Relaxed structures: P63/mmc Cr2AlC(0001) on F-43m BAs(110)

12 cells of Cr2AlC(0001) on 5 of BAs(110), with [1-210] along [1-11]; the film is strained by −0.3% and −2.3% in the plane and +0.6% along its normal. The learned potential PET-MAD placed the film on the substrate, for up to three pairs of terminations. DFT then relaxed up to 6 Å on each side of the interface, with the rest of the substrate held and the rest of the film rigid, and the same atoms of each slab alone.

The interface (24 Al, 70 As, 70 B, 24 C and 48 Cr atoms), relaxed in r2SCAN+rVV10:
236
Lattice="-6.7606 4.7805 0 -3.3803 -9.5609 0 0 0 48" pbc="T T F"
As -3.384 -8.444 6.618
As -6.764 -3.664 6.618
As -3.384 -3.664 6.618
As -6.764 1.116 6.618
As -3.384 1.116 6.618
B -5.073 -7.442 7.145
B -8.454 -2.662 7.145
B -5.073 -2.662 7.145
B -1.693 -2.662 7.145
B -5.073 2.119 7.145
B -6.762 -4.785 8.444
B -3.381 -4.785 8.444
B -6.762 -0.005 8.444
B -3.381 -0.005 8.444
B -0.001 -0.005 8.444
As -8.451 -5.95 8.459
As -5.071 -5.95 8.459
As -8.451 -1.169 8.459
As -5.071 -1.169 8.459
As -1.69 -1.169 8.459
As -3.378 -8.373 10.145
As -6.758 -3.592 10.145
As -3.378 -3.592 10.145
As -6.758 1.188 10.145
As -3.378 1.188 10.145
B -5.068 -7.178 10.162
B -8.448 -2.397 10.162
B -5.068 -2.397 10.162
B -1.688 -2.397 10.162
B -5.068 2.383 10.162
As -5.07 -5.976 11.838
B -6.761 -4.781 11.838
B -3.38 -4.781 11.838
As -8.451 -1.195 11.838
As -5.07 -1.195 11.838
As -1.69 -1.195 11.838
B -6.761 0 11.838
B -3.38 0 11.838
B 0 0 11.838
As -5.07 3.585 11.838
As -3.38 -8.366 13.528
B -5.07 -7.171 13.528
As -6.761 -3.585 13.528
As -3.38 -3.585 13.528
B -8.451 -2.39 13.528
B -5.07 -2.39 13.528
B -1.69 -2.39 13.528
As -6.761 1.195 13.528
As -3.38 1.195 13.528
B -5.07 2.39 13.528
As -5.07 -5.976 15.218
B -6.761 -4.781 15.218
B -3.38 -4.781 15.218
As -8.451 -1.195 15.218
As -5.07 -1.195 15.218
As -1.69 -1.195 15.218
B -6.761 0 15.218
B -3.38 0 15.218
B 0 0 15.218
As -5.07 3.585 15.218
As -3.38 -8.366 16.908
B -5.07 -7.171 16.908
As -6.761 -3.585 16.908
As -3.38 -3.585 16.908
B -8.451 -2.39 16.908
B -5.07 -2.39 16.908
B -1.69 -2.39 16.908
As -6.761 1.195 16.908
As -3.38 1.195 16.908
B -5.07 2.39 16.908
As -5.07 -5.976 18.598
B -6.761 -4.781 18.598
B -3.38 -4.781 18.598
As -8.451 -1.195 18.598
As -5.07 -1.195 18.598
As -1.69 -1.195 18.598
B -6.761 0 18.598
B -3.38 0 18.598
B 0 0 18.598
As -5.07 3.585 18.598
As -3.38 -8.366 20.288
B -5.07 -7.171 20.288
As -6.761 -3.585 20.288
As -3.38 -3.585 20.288
B -8.451 -2.39 20.288
B -5.07 -2.39 20.288
B -1.69 -2.39 20.288
As -6.761 1.195 20.288
As -3.38 1.195 20.288
B -5.07 2.39 20.288
As -5.07 -5.976 21.978
B -6.761 -4.781 21.978
B -3.38 -4.781 21.978
As -8.451 -1.195 21.978
As -5.07 -1.195 21.978
As -1.69 -1.195 21.978
B -6.761 0 21.978
B -3.38 0 21.978
B 0 0 21.978
As -5.07 3.585 21.978
As -3.38 -8.366 23.669
B -5.07 -7.171 23.669
As -6.761 -3.585 23.669
As -3.38 -3.585 23.669
B -8.451 -2.39 23.669
B -5.07 -2.39 23.669
B -1.69 -2.39 23.669
As -6.761 1.195 23.669
As -3.38 1.195 23.669
B -5.07 2.39 23.669
As -8.446 -5.967 25.325
As -5.08 -5.954 25.325
As -5.052 -1.19 25.347
B -0.011 -0.025 25.327
B -6.746 -4.759 25.366
B -3.396 -4.78 25.376
As -8.454 -1.173 25.358
As -1.712 -1.226 25.361
B -6.751 -0.018 25.383
B -3.377 -0.014 25.358
B -5.089 -7.184 26.93
As -3.404 -8.363 26.967
B -1.723 -2.472 27.022
B -8.445 -2.413 26.977
B -5.004 -2.327 27.043
B -5.057 2.377 26.963
As -6.708 -3.534 27.071
As -6.757 1.183 27.098
As -3.378 1.187 27.051
As -3.423 -3.68 27.163
As -8.463 -5.852 28.491
B -3.384 -9.547 28.573
As -1.395 -1.43 28.75
As -5.089 -6.378 28.788
As -4.772 -1.189 28.829
B -7.048 -4.415 28.905
As -8.374 -1.78 28.907
B -3.818 -4.702 29.033
B -3.455 0.513 29.029
B -6.884 0.733 29.131
Cr -3.366 -6.436 30.576
Cr -5.629 -4.906 30.624
Cr -2.879 -0.945 30.588
Cr -5.116 0.563 30.627
Cr -2.633 1.803 30.595
Cr -3.663 -9.354 30.666
Cr -3.205 -3.792 30.739
Cr -7.846 -3.327 30.67
Cr -7.584 -0.521 30.712
Cr -7.344 2.165 30.692
Cr -8.179 -6.125 30.773
Cr -5.364 -2.119 30.838
C -5.01 -6.387 31.715
C -9.504 -3.213 31.663
C -2.198 -2.428 31.726
C -1.903 0.38 31.673
C -4.168 1.939 31.725
C -6.412 3.56 31.736
C -2.462 -5.187 31.774
C -7.237 -4.819 31.783
C -4.716 -3.617 31.819
C -6.988 -2.019 31.82
C -4.449 -0.806 31.827
C -6.678 0.764 31.841
Cr -4.342 -7.849 32.75
Cr -6.571 -6.285 32.829
Cr -8.856 -4.647 32.823
Cr -8.606 -1.902 32.842
Cr -1.272 -1.087 32.795
Cr -3.469 0.516 32.826
Cr -5.742 2.103 32.829
Cr -4.061 -5.1 32.856
Cr -1.536 -3.864 32.86
Cr -6.328 -3.498 32.864
Cr -3.748 -2.262 32.867
Cr -6.048 -0.691 32.901
Al -3.704 -9.33 34.913
Al -5.937 -7.742 34.921
Al -3.423 -6.565 34.929
Al -8.2 -6.14 34.928
Al -5.674 -4.966 34.938
Al -3.134 -3.759 34.944
Al -7.931 -3.357 34.935
Al -2.841 -0.962 34.937
Al -7.654 -0.572 34.944
Al -5.092 0.635 34.937
Al -7.357 2.229 34.926
Al -5.381 -2.169 34.953
Cr -4.346 -7.867 37.022
Cr -6.599 -6.274 37.022
Cr -4.064 -5.079 37.022
Cr -8.853 -4.68 37.022
Cr -1.529 -3.884 37.022
Cr -6.317 -3.485 37.022
Cr -3.782 -2.29 37.022
Cr -8.571 -1.892 37.022
Cr -1.247 -1.095 37.022
Cr -6.036 -0.697 37.022
Cr -3.501 0.499 37.022
Cr -5.754 2.092 37.022
C -4.999 -6.404 38.115
C -2.464 -5.208 38.115
C -7.253 -4.81 38.115
C -4.718 -3.615 38.115
C -9.506 -3.217 38.115
C -2.182 -2.42 38.115
C -6.971 -2.021 38.115
C -4.436 -0.826 38.115
C -1.901 0.369 38.115
C -6.689 0.767 38.115
C -4.154 1.962 38.115
C -6.408 3.556 38.115
Cr -3.682 -9.32 39.186
Cr -5.936 -7.727 39.186
Cr -3.401 -6.532 39.186
Cr -8.189 -6.133 39.186
Cr -5.654 -4.938 39.186
Cr -3.119 -3.743 39.186
Cr -7.908 -3.345 39.186
Cr -5.372 -2.15 39.186
Cr -2.837 -0.954 39.186
Cr -7.626 -0.556 39.186
Cr -5.091 0.639 39.186
Cr -7.344 2.232 39.186
Al -4.344 -7.859 41.369
Al -6.597 -6.266 41.369
Al -4.062 -5.071 41.369
Al -8.851 -4.673 41.369
Al -1.527 -3.876 41.369
Al -6.316 -3.477 41.369
Al -3.78 -2.282 41.369
Al -8.569 -1.884 41.369
Al -1.245 -1.087 41.369
Al -6.034 -0.689 41.369
Al -3.499 0.506 41.369
Al -5.752 2.1 41.369

The strained slab of P63/mmc Cr2AlC(0001) alone (24 Al, 24 C and 48 Cr atoms), relaxed in r2SCAN+rVV10:
96
Lattice="-6.7606 4.7805 0 -3.3803 -9.5609 0 0 0 24" pbc="T T F"
Cr -3.405 -6.571 6.707
Cr -5.659 -4.977 6.707
Cr -3.124 -3.782 6.707
Cr -7.913 -3.384 6.707
Cr -5.377 -2.189 6.707
Cr -2.842 -0.994 6.707
Cr -7.631 -0.595 6.707
Cr -0.307 0.202 6.707
Cr -5.096 0.6 6.707
Cr -2.56 1.795 6.707
Cr -7.349 2.193 6.707
Cr -4.814 3.389 6.707
C -5.005 -6.442 7.729
C -2.47 -5.247 7.728
C -7.258 -4.849 7.729
C -4.723 -3.654 7.729
C -9.512 -3.255 7.729
C -2.188 -2.458 7.729
C -6.977 -2.06 7.729
C -4.442 -0.865 7.729
C -1.906 0.33 7.729
C -6.695 0.729 7.729
C -4.16 1.924 7.729
C -6.413 3.517 7.729
Cr -4.349 -7.903 8.828
Cr -6.603 -6.31 8.828
Cr -4.067 -5.115 8.828
Cr -8.856 -4.716 8.828
Cr -1.532 -3.92 8.828
Cr -6.321 -3.521 8.828
Cr -3.786 -2.326 8.828
Cr -8.575 -1.928 8.828
Cr -1.251 -1.131 8.828
Cr -6.039 -0.733 8.828
Cr -3.504 0.463 8.828
Cr -5.758 2.056 8.828
Al -3.416 -6.585 10.919
Al -5.669 -4.991 10.919
Al -3.134 -3.796 10.919
Al -7.923 -3.398 10.919
Al -5.387 -2.203 10.919
Al -2.852 -1.008 10.919
Al -7.641 -0.609 10.919
Al -0.317 0.188 10.919
Al -5.106 0.586 10.919
Al -2.57 1.781 10.919
Al -7.359 2.179 10.919
Al -4.824 3.374 10.919
Cr -4.348 -7.903 13.004
Cr -6.602 -6.309 13.004
Cr -4.066 -5.114 13.004
Cr -8.855 -4.716 13.004
Cr -1.531 -3.919 13.004
Cr -6.32 -3.521 13.004
Cr -3.785 -2.325 13.004
Cr -8.574 -1.927 13.004
Cr -1.25 -1.13 13.004
Cr -6.038 -0.732 13.004
Cr -3.503 0.463 13.004
Cr -5.757 2.057 13.004
C -5.002 -6.439 14.098
C -2.467 -5.244 14.098
C -7.255 -4.845 14.098
C -4.72 -3.65 14.098
C -9.509 -3.252 14.098
C -2.185 -2.455 14.098
C -6.974 -2.057 14.098
C -4.439 -0.862 14.098
C -1.903 0.333 14.098
C -6.692 0.732 14.098
C -4.157 1.927 14.098
C -6.41 3.52 14.098
Cr -3.403 -6.567 15.169
Cr -5.657 -4.973 15.169
Cr -3.122 -3.778 15.169
Cr -7.91 -3.38 15.169
Cr -5.375 -2.185 15.169
Cr -2.84 -0.99 15.169
Cr -7.628 -0.592 15.169
Cr -0.305 0.205 15.169
Cr -5.093 0.604 15.169
Cr -2.558 1.799 15.169
Cr -7.347 2.197 15.169
Cr -4.812 3.392 15.169
Al -4.347 -7.895 17.351
Al -6.6 -6.301 17.351
Al -4.065 -5.106 17.351
Al -8.854 -4.708 17.351
Al -1.53 -3.911 17.351
Al -6.318 -3.513 17.351
Al -3.783 -2.318 17.351
Al -8.572 -1.919 17.351
Al -1.248 -1.123 17.351
Al -6.037 -0.724 17.351
Al -3.501 0.471 17.351
Al -5.755 2.064 17.351

The interface (24 Al, 70 As, 70 B, 24 C and 48 Cr atoms), relaxed in r2SCAN+rVV10:
236
Lattice="-6.7606 4.7805 0 -3.3803 -9.5609 0 0 0 48" pbc="T T F"
As -3.384 -8.444 6.628
As -6.764 -3.664 6.628
As -3.384 -3.664 6.628
As -6.764 1.116 6.628
As -3.384 1.116 6.628
B -5.073 -7.442 7.155
B -8.454 -2.662 7.155
B -5.073 -2.662 7.155
B -1.693 -2.662 7.155
B -5.073 2.119 7.155
As -8.451 -5.95 8.469
As -5.071 -5.95 8.469
B -6.762 -4.785 8.454
B -3.381 -4.785 8.454
As -8.451 -1.169 8.469
As -5.071 -1.169 8.469
As -1.69 -1.169 8.469
B -6.762 -0.005 8.454
B -3.381 -0.005 8.454
B -0.001 -0.005 8.454
As -3.378 -8.373 10.155
B -5.068 -7.178 10.172
As -6.758 -3.592 10.155
As -3.378 -3.592 10.155
B -8.448 -2.397 10.172
B -5.068 -2.397 10.172
B -1.688 -2.397 10.172
As -6.758 1.188 10.155
As -3.378 1.188 10.155
B -5.068 2.383 10.172
As -5.07 -5.976 11.848
B -6.761 -4.781 11.848
B -3.38 -4.781 11.848
As -8.451 -1.195 11.848
As -5.07 -1.195 11.848
As -1.69 -1.195 11.848
B -6.761 0 11.848
B -3.38 0 11.848
B 0 0 11.848
As -5.07 3.585 11.848
As -3.38 -8.366 13.538
B -5.07 -7.171 13.538
As -6.761 -3.585 13.538
As -3.38 -3.585 13.538
B -8.451 -2.39 13.538
B -5.07 -2.39 13.538
B -1.69 -2.39 13.538
As -6.761 1.195 13.538
As -3.38 1.195 13.538
B -5.07 2.39 13.538
As -5.07 -5.976 15.228
B -6.761 -4.781 15.228
B -3.38 -4.781 15.228
As -8.451 -1.195 15.228
As -5.07 -1.195 15.228
As -1.69 -1.195 15.228
B -6.761 0 15.228
B -3.38 0 15.228
B 0 0 15.228
As -5.07 3.585 15.228
As -3.38 -8.366 16.918
B -5.07 -7.171 16.918
As -6.761 -3.585 16.918
As -3.38 -3.585 16.918
B -8.451 -2.39 16.918
B -5.07 -2.39 16.918
B -1.69 -2.39 16.918
As -6.761 1.195 16.918
As -3.38 1.195 16.918
B -5.07 2.39 16.918
As -5.07 -5.976 18.608
B -6.761 -4.781 18.608
B -3.38 -4.781 18.608
As -8.451 -1.195 18.608
As -5.07 -1.195 18.608
As -1.69 -1.195 18.608
B -6.761 0 18.608
B -3.38 0 18.608
B 0 0 18.608
As -5.07 3.585 18.608
As -3.38 -8.366 20.298
B -5.07 -7.171 20.298
As -6.761 -3.585 20.298
As -3.38 -3.585 20.298
B -8.451 -2.39 20.298
B -5.07 -2.39 20.298
B -1.69 -2.39 20.298
As -6.761 1.195 20.298
As -3.38 1.195 20.298
B -5.07 2.39 20.298
As -5.07 -5.976 21.988
B -6.761 -4.781 21.988
B -3.38 -4.781 21.988
As -8.451 -1.195 21.988
As -5.07 -1.195 21.988
As -1.69 -1.195 21.988
B -6.761 0 21.988
B -3.38 0 21.988
B 0 0 21.988
As -5.07 3.585 21.988
As -3.38 -8.366 23.679
B -5.07 -7.171 23.679
As -6.761 -3.585 23.679
As -3.38 -3.585 23.679
B -8.451 -2.39 23.679
B -5.07 -2.39 23.679
B -1.69 -2.39 23.679
As -6.761 1.195 23.679
As -3.38 1.195 23.679
B -5.07 2.39 23.679
As -5.076 -5.968 25.339
B -6.766 -4.784 25.363
B -3.375 -4.79 25.374
As -8.436 -1.185 25.351
As -5.062 -1.198 25.352
As -1.69 -1.208 25.367
B -6.747 0.002 25.386
B -3.379 -0.007 25.374
As -5.068 3.575 25.358
B -6.754 4.77 25.364
As -3.377 -8.33 27.017
B -5.066 -7.197 26.965
B -8.433 -2.398 26.997
B -5.061 -2.429 26.997
B -1.685 -2.433 27.037
B -5.066 2.377 27.047
As -6.74 -3.588 27.051
As -3.389 -3.621 27.088
As -6.754 1.182 27.11
As -3.373 1.181 27.078
As -8.47 -5.858 28.624
As -5.051 -1.243 28.648
B -3.389 -9.429 28.715
As -5.129 -6.088 28.668
As -8.45 -1.248 28.724
As -1.605 -1.181 28.668
B -6.705 -4.739 28.751
B -6.697 0.014 28.848
B -3.385 -0.019 28.759
B -3.416 -4.76 28.855
Al -3.863 -8.843 30.815
Al -3.445 -3.423 30.799
Al -5.44 1.066 30.803
Al -6.159 -7.296 30.854
Al -3.703 -6.007 30.936
Al -6.081 -4.408 30.853
Al -8.223 -2.791 30.864
Al -0.96 -2.067 30.934
Al -3.186 -0.381 30.903
Al -8.516 -5.755 31.009
Al -5.596 -1.736 30.979
Al -7.782 -0.041 30.955
Cr -3.048 -7.52 32.865
Cr -5.31 -5.917 32.869
Cr -2.74 -4.75 32.896
Cr -7.582 -4.343 32.883
Cr -5.012 -3.18 32.879
Cr -2.52 -1.97 32.852
Cr -7.255 -1.559 32.883
Cr -4.754 -0.351 32.883
Cr -2.177 0.837 32.86
Cr -6.984 1.257 32.91
Cr -4.434 2.397 32.873
Cr -6.722 4.013 32.885
C -4.643 -7.392 33.954
C -6.904 -5.813 33.96
C -4.356 -4.625 33.974
C -9.164 -4.214 33.967
C -1.83 -3.414 33.973
C -6.616 -3.029 33.969
C -4.094 -1.829 33.961
C -8.862 -1.429 33.971
C -1.56 -0.639 33.955
C -6.333 -0.228 33.983
C -3.782 0.954 33.964
C -6.045 2.56 33.976
Cr -3.994 -8.866 35.044
Cr -6.236 -7.275 35.041
Cr -3.707 -6.082 35.048
Cr -8.497 -5.683 35.049
Cr -5.967 -4.49 35.048
Cr -8.219 -2.894 35.048
Cr -3.145 -0.507 35.041
Cr -3.428 -3.292 35.05
Cr -0.901 -2.088 35.053
Cr -5.679 -1.704 35.053
Cr -7.927 -0.102 35.057
Cr -5.388 1.097 35.052
Al -3.055 -7.548 37.129
Al -5.309 -5.955 37.129
Al -2.774 -4.76 37.129
Al -7.562 -4.361 37.129
Al -5.027 -3.166 37.129
Al -2.492 -1.971 37.129
Al -7.281 -1.573 37.129
Al -4.746 -0.377 37.129
Al -2.21 0.818 37.129
Al -6.999 1.216 37.129
Al -4.464 2.411 37.129
Al -6.717 4.005 37.129
Cr -3.989 -8.868 39.233
Cr -6.243 -7.274 39.233
Cr -3.708 -6.079 39.233
Cr -8.496 -5.681 39.233
Cr -5.961 -4.486 39.233
Cr -3.426 -3.29 39.233
Cr -8.215 -2.892 39.233
Cr -0.891 -2.095 39.233
Cr -5.68 -1.697 39.233
Cr -3.144 -0.502 39.233
Cr -7.933 -0.103 39.233
Cr -5.398 1.092 39.233
C -4.647 -7.404 40.344
C -6.9 -5.81 40.344
C -4.365 -4.615 40.344
C -9.154 -4.217 40.344
C -1.83 -3.42 40.344
C -6.619 -3.022 40.344
C -4.083 -1.826 40.344
C -8.872 -1.428 40.344
C -1.548 -0.631 40.344
C -6.337 -0.233 40.344
C -3.802 0.962 40.344
C -6.055 2.556 40.344
Cr -3.048 -7.534 41.38
Cr -5.301 -5.941 41.38
Cr -2.766 -4.746 41.38
Cr -7.555 -4.347 41.38
Cr -5.019 -3.152 41.38
Cr -2.484 -1.957 41.38
Cr -7.273 -1.559 41.38
Cr -4.738 -0.363 41.38
Cr -2.203 0.832 41.38
Cr -6.991 1.23 41.38
Cr -4.456 2.425 41.38
Cr -6.71 4.019 41.38

The strained slab of P63/mmc Cr2AlC(0001) alone (24 Al, 24 C and 48 Cr atoms), relaxed in r2SCAN+rVV10:
96
Lattice="-6.7606 4.7805 0 -3.3803 -9.5609 0 0 0 24" pbc="T T F"
Al -3.964 -8.906 6.759
Al -6.218 -7.313 6.759
Al -3.682 -6.118 6.759
Al -8.471 -5.719 6.759
Al -5.936 -4.524 6.759
Al -3.401 -3.329 6.759
Al -8.189 -2.931 6.759
Al -0.865 -2.134 6.759
Al -5.654 -1.736 6.759
Al -3.119 -0.541 6.759
Al -7.908 -0.142 6.759
Al -5.373 1.053 6.759
Cr -3.025 -7.573 8.85
Cr -5.278 -5.98 8.85
Cr -2.743 -4.785 8.85
Cr -7.532 -4.386 8.85
Cr -4.996 -3.191 8.85
Cr -2.461 -1.996 8.85
Cr -7.25 -1.598 8.85
Cr -4.715 -0.403 8.85
Cr -2.179 0.793 8.85
Cr -6.968 1.191 8.85
Cr -4.433 2.386 8.85
Cr -6.686 3.98 8.85
C -4.623 -7.444 9.934
C -6.877 -5.851 9.934
C -4.341 -4.656 9.934
C -9.13 -4.257 9.934
C -1.806 -3.461 9.934
C -6.595 -3.062 9.934
C -4.06 -1.867 9.934
C -8.848 -1.469 9.934
C -1.524 -0.672 9.934
C -6.313 -0.274 9.934
C -3.778 0.922 9.934
C -6.032 2.515 9.934
Cr -3.967 -8.908 11.015
Cr -6.221 -7.314 11.015
Cr -3.686 -6.119 11.015
Cr -8.474 -5.721 11.015
Cr -5.939 -4.526 11.015
Cr -3.404 -3.331 11.015
Cr -8.193 -2.932 11.015
Cr -0.869 -2.135 11.015
Cr -5.657 -1.737 11.015
Cr -3.122 -0.542 11.015
Cr -7.911 -0.144 11.015
Cr -5.376 1.052 11.015
Al -3.035 -7.59 13.103
Al -5.288 -5.996 13.103
Al -2.753 -4.801 13.103
Al -7.542 -4.403 13.103
Al -5.007 -3.207 13.103
Al -2.471 -2.012 13.103
Al -7.26 -1.614 13.103
Al -4.725 -0.419 13.103
Al -2.19 0.776 13.103
Al -6.978 1.175 13.103
Al -4.443 2.37 13.103
Al -6.697 3.963 13.103
Cr -3.969 -8.909 15.206
Cr -6.222 -7.316 15.206
Cr -3.687 -6.12 15.206
Cr -8.476 -5.722 15.206
Cr -5.941 -4.527 15.206
Cr -3.405 -3.332 15.206
Cr -8.194 -2.933 15.206
Cr -0.87 -2.137 15.206
Cr -5.659 -1.738 15.206
Cr -3.124 -0.543 15.206
Cr -7.912 -0.145 15.206
Cr -5.377 1.05 15.206
C -4.626 -7.445 16.317
C -6.88 -5.852 16.317
C -4.344 -4.656 16.317
C -9.133 -4.258 16.317
C -1.809 -3.461 16.317
C -6.598 -3.063 16.317
C -4.063 -1.868 16.317
C -8.851 -1.469 16.317
C -1.527 -0.673 16.317
C -6.316 -0.274 16.317
C -3.781 0.921 16.317
C -6.034 2.514 16.317
Cr -3.027 -7.576 17.354
Cr -5.28 -5.982 17.354
Cr -2.745 -4.787 17.354
Cr -7.534 -4.389 17.354
Cr -4.999 -3.193 17.354
Cr -2.463 -1.998 17.354
Cr -7.252 -1.6 17.354
Cr -4.717 -0.405 17.354
Cr -2.182 0.79 17.354
Cr -6.971 1.189 17.354
Cr -4.435 2.384 17.354
Cr -6.689 3.977 17.354
